Relaxed structures from a DFT study of the reaction O-H* + Ru(EtCp)(dmpd) → O-Ru(EtCp)* + Hdmpd (first ligand exchange; dmpd = 2,4-dimethylpentadienyl) on hydroxylated monoclinic HfO2(-111), with 2.3 terminal OH and 2.3 bridging OH per nm²

They can include metastable forms and reference structures, such as a clean host or a free molecule. Learned potentials proposed many of the starting structures, and made any amorphous part.

A slab (C14H32Hf36O78Ru), relaxed in r2SCAN+rVV10 with the first 45 atoms held:
161
Lattice="11.8704 0 0 -4.9449 11.0328 0 0 0 30" pbc="T T F"
H 5.751 0.775 6.004
H 0.148 4.439 6
H 6.411 8.122 6.001
O 6.536 0.742 6.556
O 0.933 4.409 6.553
O 7.196 8.091 6.554
H 7.313 2.317 6.789
H 1.708 5.995 6.787
H -3.897 9.674 6.787
O 7.827 3.063 7.194
O 2.221 6.74 7.193
O -3.384 10.418 7.194
O 10.59 0.437 7.717
O 4.985 4.115 7.717
O -0.62 7.793 7.717
O 4.18 0.523 7.891
O -1.425 4.201 7.891
O 4.84 7.878 7.891
O 1.743 1.992 8.309
Hf 9.5 2.307 8.263
O 8.008 5.67 8.308
Hf 3.895 5.984 8.263
O 2.403 9.348 8.307
Hf -1.71 9.662 8.263
Hf 6.26 0.164 8.485
O 8.253 0.694 8.528
Hf 3.756 2.563 8.468
Hf 0.655 3.841 8.484
O 2.648 4.372 8.528
Hf -1.849 6.241 8.467
Hf 6.92 7.519 8.484
O -2.957 8.05 8.527
Hf 4.416 9.918 8.467
Hf 0.508 0.409 8.787
Hf 6.774 4.087 8.787
Hf 1.168 7.764 8.787
O 5.817 2.115 9.188
O 0.213 5.793 9.187
O 6.478 9.47 9.187
O -0.555 2.245 9.378
O 5.71 5.923 9.378
O 0.105 9.6 9.378
O 8.502 3.201 9.729
O 2.897 6.879 9.728
O -2.708 10.556 9.728
O 3.701 2.774 10.433
O -1.906 6.451 10.438
O 4.365 10.125 10.434
O 6.615 0.149 10.785
O 1.006 3.829 10.785
O 7.279 7.506 10.793
O 0.206 0.297 10.942
O 6.471 3.979 10.939
O 0.862 7.653 10.94
Hf 5.491 1.979 11.296
Hf -0.118 5.658 11.301
Hf 6.154 9.33 11.295
Hf -0.267 2.28 11.547
Hf 5.999 5.958 11.55
Hf 0.391 9.634 11.542
O 4.22 0.416 11.6
O -1.383 4.09 11.611
O 4.885 7.768 11.606
O 9.63 1.678 11.686
O 4.024 5.359 11.683
O -1.587 9.037 11.688
Hf 8.511 3.494 11.752
Hf 2.907 7.17 11.751
Hf -2.698 10.854 11.751
Hf 8.362 0.117 11.984
Hf 2.754 3.799 11.984
Hf -2.845 7.47 12.003
O 1.77 1.8 12.348
O 2.434 9.147 12.344
O 8.033 5.47 12.361
O 7.237 1.951 12.5
O 1.628 5.627 12.504
O -3.975 9.306 12.522
O 4.546 3.003 12.847
O -1.063 6.671 12.867
O 5.212 10.336 12.856
O -0.272 2.553 13.576
O 5.994 6.248 13.583
O 0.398 9.926 13.561
O 8.808 3.522 13.919
O 3.202 7.196 13.915
O -2.404 10.905 13.916
O 2.424 3.662 14.083
O -3.19 7.332 14.108
O 3.092 11.02 14.076
Hf 1.477 1.694 14.506
Hf 7.742 5.356 14.512
Hf 2.127 9.035 14.49
O 5.599 1.399 14.743
Hf 7.594 1.926 14.802
Hf 4.496 3.216 14.81
O -0.009 5.069 14.767
Hf 1.985 5.606 14.808
Hf -1.114 6.887 14.843
O 6.278 8.762 14.845
Hf -3.61 9.302 14.792
Hf 5.153 10.568 14.816
O 0.244 0.109 14.976
Hf -1.259 3.469 15.043
O 6.508 3.766 14.983
Hf 5.002 7.152 15.049
O 0.907 7.453 14.997
Hf -0.593 10.834 15.035
O -1.515 8.931 15.306
O 9.67 1.569 15.404
O 4.051 5.248 15.404
O 3.909 9.015 15.544
O 3.266 1.672 15.58
O -2.354 5.323 15.586
O 0.42 2.707 16.108
O 6.639 6.316 16.086
O 1.105 10.073 16.073
H 0.93 3.458 16.513
H 1.62 10.828 16.472
O 7.313 1.316 16.726
O 1.704 5.024 16.741
H 7.034 6.878 16.781
O -3.647 8.881 16.807
H -2.742 8.619 17.051
H 10.874 0.061 17.192
H 8.094 1.253 17.283
H 2.496 4.993 17.285
H -0.147 7.577 17.562
H 4.284 9.003 17.885
H 8.345 6.487 18.027
H -0.029 9.84 18.063
H -1.672 10.554 18.101
C 5.864 10.574 18.143
C -1.052 7.458 18.154
H 1.133 1.259 18.303
H -1.419 6.452 18.321
C 5.055 9.45 18.492
C -0.964 9.889 18.617
Ru 7.208 8.891 18.732
H -0.934 2.588 18.762
C 7.675 6.758 18.837
C -1.575 8.526 18.799
H 6.901 6.021 19.034
C 6.672 10.988 19.237
C 0.621 1.167 19.265
C -0.17 2.449 19.531
H 0.481 3.326 19.515
H -0.775 10.357 19.587
C -2.727 8.52 19.7
C 5.407 9.113 19.841
H 1.395 1.038 20.028
C 8.198 7.471 19.954
C 6.39 10.06 20.298
H 4.955 8.33 20.432
H -0.674 2.411 20.5
H -2.589 9.208 20.535
C 7.73 7.181 21.35
H 6.821 10.101 21.289
H 6.709 6.794 21.358
H 8.375 6.416 21.796
H 7.78 8.062 21.991

A slab (C14H32Hf36O78Ru), relaxed in r2SCAN+rVV10 with the first 45 atoms held:
161
Lattice="11.8704 0 0 -4.9449 11.0328 0 0 0 30" pbc="T T F"
H 5.751 0.775 6.004
H 0.148 4.439 6
H 6.411 8.122 6.001
O 6.536 0.742 6.556
O 0.933 4.409 6.553
O 7.196 8.091 6.554
H 7.313 2.317 6.789
H 1.708 5.995 6.787
H -3.897 9.674 6.787
O 7.827 3.063 7.194
O 2.221 6.74 7.193
O -3.384 10.418 7.194
O 10.59 0.437 7.717
O 4.985 4.115 7.717
O -0.62 7.793 7.717
O 4.18 0.523 7.891
O -1.425 4.201 7.891
O 4.84 7.878 7.891
O 1.743 1.992 8.309
Hf 9.5 2.307 8.263
O 8.008 5.67 8.308
Hf 3.895 5.984 8.263
O 2.403 9.348 8.307
Hf -1.71 9.662 8.263
Hf 6.26 0.164 8.485
O 8.253 0.694 8.528
Hf 3.756 2.563 8.468
Hf 0.655 3.841 8.484
O 2.648 4.372 8.528
Hf -1.849 6.241 8.467
Hf 6.92 7.519 8.484
O -2.957 8.05 8.527
Hf 4.416 9.918 8.467
Hf 0.508 0.409 8.787
Hf 6.774 4.087 8.787
Hf 1.168 7.764 8.787
O 5.817 2.115 9.188
O 0.213 5.793 9.187
O 6.478 9.47 9.187
O -0.555 2.245 9.378
O 5.71 5.923 9.378
O 0.105 9.6 9.378
O 8.502 3.201 9.729
O 2.897 6.879 9.728
O -2.708 10.556 9.728
O 3.7 2.773 10.433
O -1.906 6.452 10.439
O 4.366 10.125 10.434
O 6.615 0.15 10.785
O 1.006 3.83 10.786
O 7.28 7.507 10.793
O 0.206 0.297 10.942
O 6.471 3.98 10.939
O 0.862 7.653 10.94
Hf 5.49 1.979 11.295
Hf -0.119 5.659 11.303
Hf 6.155 9.33 11.295
Hf -0.266 2.28 11.547
Hf 6 5.959 11.548
Hf 0.391 9.634 11.54
O 4.22 0.416 11.601
O -1.383 4.09 11.613
O 4.885 7.769 11.604
O 9.63 1.677 11.685
O 4.024 5.36 11.683
O -1.587 9.038 11.688
Hf 8.511 3.494 11.752
Hf 2.907 7.17 11.751
Hf -2.699 10.854 11.751
Hf 8.363 0.117 11.983
Hf 2.753 3.799 11.984
Hf -2.843 7.47 12.006
O 1.769 1.801 12.349
O 2.435 9.148 12.343
O 8.032 5.47 12.361
O 7.237 1.951 12.499
O 1.628 5.628 12.505
O -3.975 9.305 12.525
O 4.544 3.004 12.845
O -1.063 6.67 12.872
O 5.213 10.336 12.857
O -0.274 2.55 13.578
O 5.996 6.254 13.58
O 0.4 9.927 13.558
O 8.809 3.52 13.918
O 3.203 7.198 13.914
O -2.408 10.906 13.916
O 2.422 3.661 14.082
O -3.188 7.333 14.112
O 3.093 11.021 14.075
Hf 1.476 1.694 14.508
Hf 7.742 5.356 14.512
Hf 2.128 9.037 14.489
O 5.599 1.4 14.738
Hf 7.593 1.927 14.799
Hf 4.495 3.217 14.808
O -0.011 5.07 14.77
Hf 1.985 5.607 14.805
Hf -3.61 9.301 14.797
Hf 5.153 10.57 14.817
Hf -1.115 6.888 14.853
O 6.28 8.764 14.855
O 0.244 0.109 14.99
Hf -1.26 3.468 15.044
O 6.507 3.765 14.977
Hf 5.003 7.152 15.046
O 0.908 7.454 14.994
Hf -0.593 10.837 15.027
O -1.511 8.936 15.305
O 9.669 1.567 15.41
O 4.049 5.248 15.4
O 3.91 9.018 15.545
O 3.267 1.673 15.578
O -2.358 5.318 15.587
O 0.421 2.711 16.11
O 6.631 6.307 16.079
O 1.104 10.077 16.07
H 0.932 3.464 16.509
H 1.618 10.832 16.471
O 7.308 1.325 16.726
O 1.706 5.029 16.739
H 7.011 6.83 16.814
O -3.626 8.864 16.811
H -2.713 8.617 17.033
H 8.091 1.266 17.28
H 2.498 4.987 17.281
H 5.836 10.908 17.271
H -0.089 7.462 17.502
H 8.423 6.376 17.934
H 4.324 8.713 17.892
C -1.006 7.332 18.074
H 0.044 9.694 18.055
H -1.384 6.325 18.2
C 5.807 10.359 18.208
H -1.566 10.455 18.212
H 0.819 1.271 18.402
C 5.071 9.178 18.515
Ru 7.247 8.738 18.736
C -0.864 9.732 18.651
C 7.755 6.61 18.757
C -1.513 8.38 18.766
H 6.99 5.858 18.931
C 6.578 10.795 19.32
C 0.405 1.053 19.391
H -0.31 1.862 19.593
H -0.619 10.122 19.643
C -2.661 8.352 19.671
C 8.272 7.291 19.896
C 5.442 8.818 19.852
H 2.232 0.298 20.268
C 6.365 9.808 20.344
C 1.502 1.087 20.446
H 2.021 2.046 20.431
H 5.042 7.987 20.415
H -2.514 9.006 20.532
H 6.81 6.538 21.291
C 7.822 6.946 21.285
H 6.788 9.835 21.338
H 1.094 0.949 21.449
H 8.487 6.182 21.702
H 7.86 7.808 21.953

A slab (C14H32Hf36O78Ru), relaxed in r2SCAN+rVV10 with the first 45 atoms held:
161
Lattice="11.8704 0 0 -4.9449 11.0328 0 0 0 30" pbc="T T F"
H 5.751 0.775 6.004
H 0.148 4.439 6
H 6.411 8.122 6.001
O 6.536 0.742 6.556
O 0.933 4.409 6.553
O 7.196 8.091 6.554
H 7.313 2.317 6.789
H 1.708 5.995 6.787
H -3.897 9.674 6.787
O 7.827 3.063 7.194
O 2.221 6.74 7.193
O -3.384 10.418 7.194
O 10.59 0.437 7.717
O 4.985 4.115 7.717
O -0.62 7.793 7.717
O 4.18 0.523 7.891
O -1.425 4.201 7.891
O 4.84 7.878 7.891
O 1.743 1.992 8.309
Hf 9.5 2.307 8.263
O 8.008 5.67 8.308
Hf 3.895 5.984 8.263
O 2.403 9.348 8.307
Hf -1.71 9.662 8.263
Hf 6.26 0.164 8.485
O 8.253 0.694 8.528
Hf 3.756 2.563 8.468
Hf 0.655 3.841 8.484
O 2.648 4.372 8.528
Hf -1.849 6.241 8.467
Hf 6.92 7.519 8.484
O -2.957 8.05 8.527
Hf 4.416 9.918 8.467
Hf 0.508 0.409 8.787
Hf 6.774 4.087 8.787
Hf 1.168 7.764 8.787
O 5.817 2.115 9.188
O 0.213 5.793 9.187
O 6.478 9.47 9.187
O -0.555 2.245 9.378
O 5.71 5.923 9.378
O 0.105 9.6 9.378
O 8.502 3.201 9.729
O 2.897 6.879 9.728
O -2.708 10.556 9.728
O 3.701 2.766 10.434
O -1.907 6.446 10.434
O 4.36 10.124 10.438
O 6.616 0.148 10.791
O 1.008 3.827 10.785
O 7.271 7.506 10.788
O 0.204 0.298 10.941
O 6.471 3.977 10.939
O 0.864 7.653 10.938
Hf 5.493 1.976 11.298
Hf -0.115 5.655 11.295
Hf 6.147 9.335 11.303
Hf -0.269 2.278 11.546
Hf 5.998 5.956 11.546
Hf 0.394 9.631 11.546
O 4.226 0.413 11.617
O -1.383 4.092 11.611
O 4.884 7.768 11.62
O 9.627 1.681 11.685
O 4.02 5.359 11.675
O -1.586 9.035 11.675
Hf -2.697 10.848 11.75
Hf 8.512 3.497 11.752
Hf 2.905 7.172 11.752
Hf 8.365 0.114 11.997
Hf 2.757 3.798 11.982
Hf -2.851 7.473 11.985
O 1.775 1.794 12.347
O 8.032 5.475 12.354
O 2.428 9.145 12.357
O 7.241 1.951 12.509
O 1.628 5.627 12.506
O -3.975 9.306 12.508
O 4.553 3.011 12.846
O -1.056 6.683 12.849
O 5.206 10.35 12.866
O -0.267 2.559 13.571
O 5.985 6.214 13.58
O 0.375 9.882 13.576
O 8.8 3.544 13.923
O 3.193 7.191 13.92
O -2.4 10.88 13.917
O 2.431 3.66 14.08
O -3.184 7.337 14.084
O 3.072 11.001 14.091
Hf 1.477 1.683 14.492
Hf 7.734 5.362 14.513
Hf 2.126 9.031 14.514
O 5.59 1.391 14.729
O -0.011 5.071 14.749
Hf 7.591 1.925 14.798
Hf 4.495 3.21 14.81
Hf 1.983 5.601 14.804
Hf -1.113 6.892 14.812
O 6.258 8.746 14.772
Hf -3.619 9.284 14.8
Hf 5.144 10.562 14.842
O 0.248 0.099 14.982
Hf -1.264 3.473 15.038
O 6.507 3.771 15.012
Hf 5.001 7.143 15.04
O 0.901 7.444 15.016
Hf -0.596 10.822 15.036
O 9.665 1.571 15.33
O 4.054 5.245 15.417
O -1.549 8.923 15.406
O 3.26 1.665 15.578
O -2.344 5.352 15.578
O 3.911 8.997 15.569
O 0.439 2.711 16.08
O 6.68 6.388 16.108
O 1.074 10.068 16.099
H 0.954 3.467 16.478
H 7.201 7.135 16.502
H 1.593 10.827 16.487
O 7.309 1.311 16.711
O 1.699 4.984 16.735
O -3.89 8.699 16.737
H -0.269 0.805 17.21
H 8.064 1.192 17.298
H 2.498 4.933 17.266
H -3.097 8.658 17.279
H 9.344 3.158 17.484
C 10.812 0.521 17.887
H 5.994 9.313 17.927
H -0.911 3.27 18.194
C 5.5 10.213 18.263
H 1.882 1.935 18.392
C 9.938 2.931 18.389
C 9.955 1.444 18.579
H -3.089 10.66 18.98
C 4.428 10.316 19.193
H 9.373 4.788 19.339
C 9.064 0.661 19.387
C 1.828 2.265 19.431
H 1.241 3.185 19.47
C 9.334 3.718 19.542
H 8.288 3.449 19.7
H 3.944 9.488 19.689
H 2.848 2.499 19.754
Ru 11.191 0.287 19.999
H 8.29 1.045 20.035
C -3.529 10.835 19.96
C 1.25 1.181 20.302
H 9.88 3.517 20.466
H -3.242 10.099 20.698
C 0.407 1.564 21.39
H 0.254 2.633 21.522
C 6.451 10.327 21.916
H 7.363 9.752 21.98
C 11.385 0.709 22.108
H 5.588 9.806 22.323
H 10.093 2.369 22.635
H 9.41 0.763 22.943
C 10.327 1.354 22.962
H 10.662 1.401 24.002

A slab (C14H32Hf36O78Ru), relaxed in r2SCAN+rVV10 with the first 45 atoms held:
161
Lattice="11.8704 0 0 -4.9449 11.0328 0 0 0 30" pbc="T T F"
H 5.751 0.775 6.004
H 0.148 4.439 6
H 6.411 8.122 6.001
O 6.536 0.742 6.556
O 0.933 4.409 6.553
O 7.196 8.091 6.554
H 7.313 2.317 6.789
H 1.708 5.995 6.787
H -3.897 9.674 6.787
O 7.827 3.063 7.194
O 2.221 6.74 7.193
O -3.384 10.418 7.194
O 10.59 0.437 7.717
O 4.985 4.115 7.717
O -0.62 7.793 7.717
O 4.18 0.523 7.891
O -1.425 4.201 7.891
O 4.84 7.878 7.891
O 1.743 1.992 8.309
Hf 9.5 2.307 8.263
O 8.008 5.67 8.308
Hf 3.895 5.984 8.263
O 2.403 9.348 8.307
Hf -1.71 9.662 8.263
Hf 6.26 0.164 8.485
O 8.253 0.694 8.528
Hf 3.756 2.563 8.468
Hf 0.655 3.841 8.484
O 2.648 4.372 8.528
Hf -1.849 6.241 8.467
Hf 6.92 7.519 8.484
O -2.957 8.05 8.527
Hf 4.416 9.918 8.467
Hf 0.508 0.409 8.787
Hf 6.774 4.087 8.787
Hf 1.168 7.764 8.787
O 5.817 2.116 9.188
O 0.213 5.793 9.187
O 6.478 9.47 9.187
O -0.556 2.245 9.378
O 5.71 5.923 9.378
O 0.104 9.6 9.378
O 8.502 3.201 9.728
O 2.897 6.879 9.728
O -2.708 10.556 9.728
O 3.698 2.769 10.437
O -1.907 6.442 10.434
O 4.358 10.121 10.435
O 6.612 0.148 10.787
O 1.009 3.823 10.789
O 7.273 7.503 10.785
O 0.205 0.298 10.939
O 6.471 3.978 10.94
O 0.866 7.655 10.938
Hf 5.489 1.978 11.297
Hf -0.113 5.654 11.297
Hf 6.15 9.331 11.296
Hf -0.268 2.275 11.546
Hf 0.392 9.632 11.545
O 4.224 0.413 11.619
O -1.379 4.09 11.622
Hf 5.997 5.955 11.55
O 4.884 7.768 11.618
O 9.625 1.68 11.673
O 4.023 5.359 11.683
O -1.586 9.037 11.673
Hf 8.511 3.493 11.751
Hf 2.906 7.173 11.753
Hf -2.7 10.847 11.752
Hf 8.36 0.119 11.986
Hf 2.756 3.797 11.993
Hf -2.85 7.474 11.984
O 1.771 1.791 12.357
O 8.038 5.471 12.355
O 2.429 9.15 12.357
O 7.236 1.952 12.504
O 1.636 5.629 12.499
O -3.978 9.302 12.505
O -1.054 6.692 12.841
O 5.212 10.361 12.849
O 4.551 3.005 12.852
O -0.286 2.517 13.578
O 5.996 6.227 13.581
O 0.379 9.89 13.577
O 8.806 3.523 13.922
O 3.196 7.209 13.928
O -2.414 10.865 13.917
O 2.418 3.651 14.093
O -3.176 7.335 14.084
O 3.084 11.018 14.083
Hf 1.467 1.672 14.505
Hf 7.742 5.359 14.503
Hf 2.13 9.038 14.512
O -0.014 5.062 14.703
O 5.598 1.389 14.753
Hf 7.592 1.926 14.81
Hf 4.497 3.203 14.817
Hf 1.989 5.603 14.815
Hf -1.106 6.884 14.805
O 6.256 8.745 14.76
Hf -3.622 9.278 14.808
Hf 5.153 10.568 14.813
O 0.244 0.091 15.021
Hf -1.256 3.468 15.032
O 6.512 3.775 15.001
Hf 4.998 7.143 15.049
O 0.899 7.451 15
Hf -0.602 10.815 15.038
O 9.664 1.568 15.413
O 4.067 5.24 15.364
O -1.548 8.92 15.414
O 3.255 1.639 15.553
O -2.337 5.339 15.578
O 3.92 9.03 15.568
O 0.425 2.722 16.105
O 6.704 6.385 16.101
O 1.076 10.065 16.105
H 0.927 3.488 16.492
H 7.22 7.142 16.49
H 1.589 10.816 16.506
O 7.308 1.338 16.738
O 1.658 5.069 16.725
O 7.975 8.682 16.745
H 3.527 3.43 17.213
H 8.097 1.295 17.283
H -3.086 8.643 17.262
H 2.332 5.132 17.423
H 6.006 4.606 17.466
H 4.633 7.124 17.616
H 2.827 0.752 17.923
C 4.157 3.483 18.087
C 5.454 4.081 18.232
H 2.93 7.353 18.201
C 3.921 6.983 18.435
H 6.518 7.417 18.916
C 2.673 0.693 19.004
H 1.691 2.605 19.11
H 1.768 0.11 19.182
H 1.602 6.471 19.178
C 3.78 2.91 19.348
H 3.522 0.163 19.443
Ru 3.998 5.116 19.488
C 2.542 2.106 19.582
C 5.869 3.876 19.576
C 4.539 7.191 19.711
C 1.936 5.684 19.841
C 5.945 7.717 19.795
H 5.937 8.811 19.807
H 6.8 4.216 20.005
H 1.198 4.895 19.964
C 4.843 3.163 20.26
H 2.332 2.057 20.654
H 6.461 7.367 20.69
C 3.894 6.774 20.914
C 2.716 5.972 21.001
H 4.858 2.866 21.299
H 4.482 6.865 21.824
H 1.935 4.347 22.157
C 2.399 5.321 22.32
H 3.288 5.186 22.938
H 1.683 5.932 22.878

A slab (C7H20Hf36O78Ru), relaxed in r2SCAN+rVV10 with the first 45 atoms held:
142
Lattice="11.8704 0 0 -4.9449 11.0328 0 0 0 30" pbc="T T F"
H 5.751 0.775 6.004
H 0.148 4.439 6
H 6.411 8.122 6.001
O 6.536 0.742 6.556
O 0.933 4.409 6.553
O 7.196 8.091 6.554
H 7.313 2.317 6.789
H 1.708 5.995 6.787
H -3.897 9.674 6.787
O 7.827 3.063 7.194
O 2.221 6.74 7.193
O -3.384 10.418 7.194
O 10.59 0.437 7.717
O 4.985 4.115 7.717
O -0.62 7.793 7.717
O 4.18 0.523 7.891
O -1.425 4.201 7.891
O 4.84 7.878 7.891
O 1.743 1.992 8.309
Hf 9.5 2.307 8.263
O 8.008 5.67 8.308
Hf 3.895 5.984 8.263
O 2.403 9.348 8.307
Hf -1.71 9.662 8.263
Hf 6.26 0.164 8.485
O 8.253 0.694 8.528
Hf 3.756 2.563 8.468
Hf 0.655 3.841 8.484
O 2.648 4.372 8.528
Hf -1.849 6.241 8.467
Hf 6.92 7.519 8.484
O -2.957 8.05 8.527
Hf 4.416 9.918 8.467
Hf 0.508 0.409 8.787
Hf 6.774 4.087 8.787
Hf 1.168 7.764 8.787
O 5.817 2.115 9.188
O 0.213 5.793 9.187
O 6.478 9.47 9.187
O -0.555 2.245 9.378
O 5.71 5.923 9.378
O 0.105 9.6 9.378
O 8.502 3.201 9.729
O 2.897 6.879 9.728
O -2.708 10.556 9.728
O 3.701 2.773 10.432
O -1.906 6.446 10.432
O 4.37 10.136 10.44
O 6.618 0.149 10.793
O 1.008 3.822 10.779
O 7.277 7.519 10.786
O 0.205 0.293 10.945
O 6.469 3.981 10.941
O 0.863 7.656 10.938
Hf 5.495 1.98 11.293
Hf -0.113 5.65 11.289
Hf 6.148 9.331 11.296
Hf -0.27 2.277 11.548
Hf 0.387 9.634 11.539
O 4.218 0.415 11.594
O -1.381 4.089 11.611
Hf 6.003 5.961 11.552
O 4.878 7.769 11.584
O 9.632 1.675 11.703
O 4.027 5.357 11.692
O -1.597 9.039 11.685
Hf -2.7 10.853 11.748
Hf 8.507 3.513 11.769
Hf 2.91 7.169 11.754
Hf 8.365 0.119 11.994
Hf 2.755 3.796 11.979
Hf -2.854 7.46 11.986
O 2.431 9.148 12.35
O 1.77 1.796 12.353
O 8.033 5.487 12.354
O 7.234 1.961 12.5
O 1.626 5.619 12.493
O -3.992 9.304 12.549
O 4.544 2.995 12.843
O -1.054 6.679 12.838
O 5.216 10.295 12.896
O -0.275 2.546 13.577
O 5.996 6.301 13.568
O 0.38 9.917 13.563
O 8.813 3.517 13.93
O 3.176 7.177 13.918
O -2.381 10.894 13.913
O 8.028 0.013 14.075
O 2.431 3.664 14.08
O -3.159 7.366 14.088
Hf 1.472 1.697 14.508
Hf 2.12 9.032 14.484
Hf 7.691 5.432 14.591
O 5.603 1.4 14.743
O -0.006 5.066 14.723
Hf 7.597 1.946 14.793
Hf 4.498 3.205 14.804
Hf 1.972 5.604 14.792
Hf -1.105 6.879 14.798
Hf -3.555 9.309 14.774
Hf 5.148 10.591 14.851
O 0.262 0.108 14.956
Hf -1.268 3.477 15.033
O 6.495 3.777 14.983
O 0.895 7.45 15.011
Hf -0.58 10.841 15.038
Hf 4.979 7.084 15.106
O 6.299 8.798 15.12
O 9.67 1.571 15.442
O 4.046 5.23 15.436
O -1.519 8.931 15.383
O 3.88 9.043 15.485
O 3.268 1.667 15.58
O -2.321 5.348 15.582
O 6.742 6.418 16.033
O 0.421 2.719 16.1
O 1.085 10.075 16.099
H 0.931 3.472 16.498
H 1.607 10.826 16.488
O 7.308 1.364 16.735
O 1.694 5.04 16.738
O -3.656 8.901 16.814
H 2.503 4.955 17.248
H 8.111 1.358 17.262
Ru 6.327 8.112 17.273
H -2.852 8.614 17.251
H 3.501 7.34 17.759
H 4.174 9.937 17.992
C 4.422 7.72 18.182
C 4.765 9.107 18.351
H 8.482 6.185 18.506
H 5.532 5.876 18.787
C 5.458 6.954 18.809
C 5.984 9.188 19.078
H 6.504 10.097 19.344
C 6.438 7.84 19.361
C 8.307 6.152 19.585
H 7.648 5.305 19.782
H -3.457 8.277 19.966
H -2.616 5.957 20.088
C 7.694 7.46 20.077
H 7.484 7.39 21.152

A slab (C7H20Hf36O78Ru), relaxed in r2SCAN+rVV10 with the first 45 atoms held:
142
Lattice="11.8704 0 0 -4.9449 11.0328 0 0 0 30" pbc="T T F"
H 5.751 0.775 6.004
H 0.148 4.439 6
H 6.411 8.122 6.001
O 6.536 0.742 6.556
O 0.933 4.409 6.553
O 7.196 8.091 6.554
H 7.313 2.317 6.789
H 1.708 5.995 6.787
H -3.897 9.674 6.787
O 7.827 3.063 7.194
O 2.221 6.74 7.193
O -3.384 10.418 7.194
O 10.59 0.437 7.717
O 4.985 4.115 7.717
O -0.62 7.793 7.717
O 4.18 0.523 7.891
O -1.425 4.201 7.891
O 4.84 7.878 7.891
O 1.743 1.992 8.309
Hf 9.5 2.307 8.263
O 8.008 5.67 8.308
Hf 3.895 5.984 8.263
O 2.403 9.348 8.307
Hf -1.71 9.662 8.263
Hf 6.26 0.164 8.485
O 8.253 0.694 8.528
Hf 3.756 2.563 8.468
Hf 0.655 3.841 8.484
O 2.648 4.372 8.528
Hf -1.849 6.241 8.467
Hf 6.92 7.519 8.484
O -2.957 8.05 8.527
Hf 4.416 9.918 8.467
Hf 0.508 0.409 8.787
Hf 6.774 4.087 8.787
Hf 1.168 7.764 8.787
O 5.817 2.115 9.188
O 0.213 5.793 9.187
O 6.478 9.47 9.187
O -0.555 2.245 9.378
O 5.71 5.923 9.378
O 0.105 9.6 9.378
O 8.502 3.201 9.729
O 2.897 6.879 9.728
O -2.708 10.556 9.728
O 3.701 2.773 10.432
O -1.906 6.446 10.432
O 4.37 10.137 10.44
O 6.618 0.148 10.793
O 1.008 3.822 10.779
O 7.277 7.519 10.786
O 0.206 0.293 10.945
O 6.469 3.981 10.941
O 0.863 7.656 10.938
Hf 5.496 1.98 11.293
Hf -0.113 5.65 11.289
Hf 6.148 9.332 11.297
Hf -0.27 2.277 11.547
Hf 0.387 9.633 11.539
O 4.218 0.415 11.593
O -1.381 4.089 11.611
Hf 6.003 5.961 11.553
O 4.878 7.769 11.583
O 9.632 1.675 11.702
O 4.027 5.357 11.693
O -1.597 9.039 11.685
Hf -2.699 10.853 11.748
Hf 8.507 3.513 11.769
Hf 2.91 7.169 11.754
Hf 8.364 0.119 11.994
Hf 2.756 3.796 11.979
Hf -2.854 7.46 11.986
O 2.431 9.148 12.349
O 1.77 1.796 12.352
O 8.032 5.488 12.356
O 7.234 1.961 12.499
O 1.626 5.619 12.492
O -3.992 9.304 12.549
O 4.545 2.995 12.843
O -1.054 6.679 12.838
O 5.217 10.295 12.895
O -0.275 2.546 13.576
O 5.996 6.303 13.57
O 0.381 9.917 13.563
O 8.812 3.516 13.929
O 3.176 7.176 13.917
O -2.38 10.895 13.913
O 8.029 0.013 14.075
O 2.432 3.664 14.08
O -3.159 7.366 14.09
Hf 1.473 1.698 14.507
Hf 2.12 9.031 14.483
Hf 7.69 5.434 14.594
O 5.604 1.4 14.744
O -0.006 5.066 14.722
Hf 7.597 1.946 14.793
Hf 4.498 3.206 14.804
Hf 1.973 5.604 14.791
Hf -1.105 6.879 14.798
Hf -3.553 9.31 14.775
Hf 5.149 10.591 14.85
O 0.262 0.109 14.954
Hf -1.268 3.477 15.031
O 6.495 3.777 14.984
O 0.895 7.45 15.011
Hf -0.579 10.842 15.038
Hf 4.979 7.085 15.109
O 6.301 8.8 15.124
O 9.671 1.57 15.441
O 4.046 5.229 15.435
O -1.519 8.931 15.383
O 3.881 9.042 15.481
O 3.269 1.667 15.58
O -2.32 5.348 15.579
O 6.739 6.421 16.038
O 0.422 2.72 16.099
O 1.087 10.075 16.099
H 0.932 3.473 16.496
H 1.607 10.825 16.487
O 7.31 1.362 16.735
O 1.695 5.04 16.738
O -3.654 8.915 16.818
H 2.506 4.949 17.245
H 8.113 1.356 17.262
Ru 6.329 8.125 17.276
H -2.853 8.613 17.251
H 3.524 7.28 17.768
H 4.117 9.9 17.92
C 4.431 7.701 18.184
C 4.73 9.102 18.313
C 5.485 6.989 18.845
H 5.6 5.914 18.868
C 5.94 9.247 19.048
H 6.424 10.181 19.296
C 6.428 7.924 19.376
H 8.044 6.632 19.837
H -3.445 8.344 19.954
C 7.653 7.599 20.165
C 7.368 7.567 21.668
H 6.621 6.807 21.904
H 6.984 8.529 22.012
H 8.274 7.341 22.232
